Relaxed crystal structures

CoPt3 (P63/mmc), relaxed in r2SCAN:
{"group": "P6_3/mmc", "cell": {"a": 5.466, "c": 4.493}, "sites": [["Co", "2c", "1/3", "2/3", 0.25], ["Pt", "6h", 0.8317, 0.6634, 0.25]]}

CoS2 (P63/mmc), relaxed in r2SCAN:
{"group": "P6_3/mmc", "cell": {"a": 3.523, "c": 8.637}, "sites": [["Co", "2a", 0, 0, 0], ["S", "4f", "1/3", "2/3", 0.1289]]}

ZnCo3S8 (P63/mmc), relaxed in r2SCAN:
{"group": "P6_3/mmc", "cell": {"a": 7.194, "c": 8.712}, "sites": [["Zn", "2a", 0, 0, 0], ["Co", "6g", 0.5, 0, 0], ["S", "12k", 0.1755, 0.351, 0.1301], ["S", "4f", "2/3", "1/3", 0.1315]]}

HfCo2 (P63/mmc), relaxed in r2SCAN:
{"group": "P6_3/mmc", "cell": {"a": 4.852, "c": 8.025}, "sites": [["Hf", "4f", "1/3", "2/3", 0.0635], ["Co", "2a", 0, 0, 0], ["Co", "6h", 0.8314, 0.6628, 0.25]]}

CoS2 (Pa-3), relaxed in r2SCAN:
{"group": "Pa-3", "cell": {"a": 5.528}, "sites": [["Co", "4a", 0, 0, 0], ["S", "8c", 0.3904, 0.3904, 0.3904]]}
